Relaxed point defects in TiAl3 (I4/mmm)

Each is one defect in a periodic cell, named by the atoms that it adds and removes. Nearby atoms may have rearranged, and its site needn't be the most stable one. Unless it was free, the lattice is the bulk crystal's, which may come from another functional.

One interstitial He atom (Al36HeTi12), relaxed in r2SCAN with the lattice free:
49
Lattice="0 0 8.5594 1.9203 9.614 12.8391 -11.5342 -11.5343 -25.6782" pbc="T T T"
Al -9.578 -7.724 -19.248
Al -9.595 -7.687 -14.97
Al -7.696 -5.788 -14.97
Al -9.599 -3.853 -14.96
Ti -9.61 -5.773 -12.804
Ti -9.608 -1.932 -12.809
Al -9.392 -3.849 -10.76
Al -7.659 -5.805 -10.688
Al -5.764 -3.86 -10.697
Al -9.609 -5.774 -8.578
Ti -7.694 -3.86 -8.556
Al -9.609 -1.933 -8.578
Ti -7.688 -0.012 -8.552
Al -4.053 -1.938 -6.48
Al -5.793 -3.897 -6.419
Al -7.682 -1.927 -6.417
Al -5.786 0.018 -6.409
Al -7.657 -3.853 -4.325
Ti -5.751 -1.927 -4.277
Al -7.681 -0.005 -4.277
Ti -5.762 1.914 -4.262
Al -7.652 -1.89 -2.139
Al -3.846 -1.934 -2.121
Al -5.749 0.001 -2.131
Al -1.915 -0.003 -2.121
Al -3.85 1.9 -2.131
Al -5.788 -1.934 -0.045
Ti -3.835 -0.014 0.035
Al -5.762 1.914 0
Ti -3.837 3.839 0.008
Al -1.911 0.204 2.079
Al -1.922 3.833 2.142
Al -3.867 1.937 2.151
Al -3.836 -0.013 4.261
Ti -1.922 1.903 4.283
Al -3.843 3.832 4.282
Ti -1.917 5.759 4.31
Al 0.011 1.915 6.422
Al -1.959 3.803 6.42
Al 0 5.544 6.359
Al -1.915 1.939 8.515
Al -1.916 5.76 8.541
Ti 0.011 3.845 8.562
Ti 0.005 7.681 8.66
Al 0.048 1.944 10.7
Al 0.004 5.75 10.718
Al 0.004 3.808 12.794
Al 0.005 7.681 12.819
He 0.005 7.681 15.486

One interstitial Ni atom (Al48NiTi16), relaxed in r2SCAN with the lattice free:
65
Lattice="7.6866 7.6866 0 -7.6866 0 -8.6004 -15.3732 15.3732 -17.2009" pbc="T T T"
Al -17.292 19.061 -23.558
Al -15.216 21.137 -23.558
Ti -17.292 13.45 -21.487
Al -19.225 15.383 -21.524
Ti -13.449 17.294 -21.476
Al -17.292 11.418 -19.443
Al -15.259 13.45 -19.443
Al -13.439 15.386 -19.33
Al -11.541 17.284 -19.33
Al -9.605 21.137 -17.951
Al -13.449 9.607 -17.185
Ti -11.524 11.532 -17.189
Al -13.447 13.45 -17.179
Al -9.605 13.45 -17.187
Ti -11.524 15.369 -17.189
Ti -7.687 15.369 -17.189
Al -9.605 17.292 -17.179
Ti -7.732 19.263 -17.17
Al -11.548 9.617 -15.038
Al -13.439 11.508 -15.038
Al -9.605 11.53 -15.044
Al -11.526 13.45 -15.044
Al -7.685 13.45 -15.044
Al -9.605 15.371 -15.044
Al -5.772 15.393 -15.038
Al -7.663 17.284 -15.038
Al -7.671 7.698 -12.852
Ti -9.605 9.612 -12.882
Ti -5.762 9.607 -12.876
Al -11.538 11.518 -12.924
Al -7.673 11.518 -12.924
Al -3.853 11.516 -12.852
Ti -5.767 13.45 -12.882
Al -7.673 15.383 -12.924
Al -3.853 15.384 -12.852
Al -7.681 5.764 -10.728
Al -5.772 7.699 -10.729
Al -7.67 9.598 -10.729
Al -3.855 9.617 -10.729
Al -5.753 11.515 -10.729
Al -1.919 11.526 -10.728
Al -3.843 13.45 -10.728
Al -1.919 15.375 -10.728
Al -5.762 1.921 -8.584
Ti -3.793 3.89 -8.57
Al -5.764 5.764 -8.579
Ti -3.793 7.638 -8.57
Ti -0.045 7.638 -8.57
Al -1.919 9.609 -8.579
Ti -0.001 11.532 -8.588
Ni -1.919 5.764 -7.191
Al -5.752 0.02 -6.438
Al -3.861 1.91 -6.438
Al -3.995 5.764 -6.357
Al -1.919 7.84 -6.357
Al 0.024 9.617 -6.438
Al 1.914 11.508 -6.438
Ti -1.919 1.916 -4.282
Al 0.015 3.83 -4.252
Ti -1.919 5.764 -4.333
Ti 1.929 5.764 -4.282
Al -1.919 0.11 -2.242
Al 3.735 5.764 -2.242
Al 0.017 1.93 -2.129
Al 1.915 3.828 -2.129
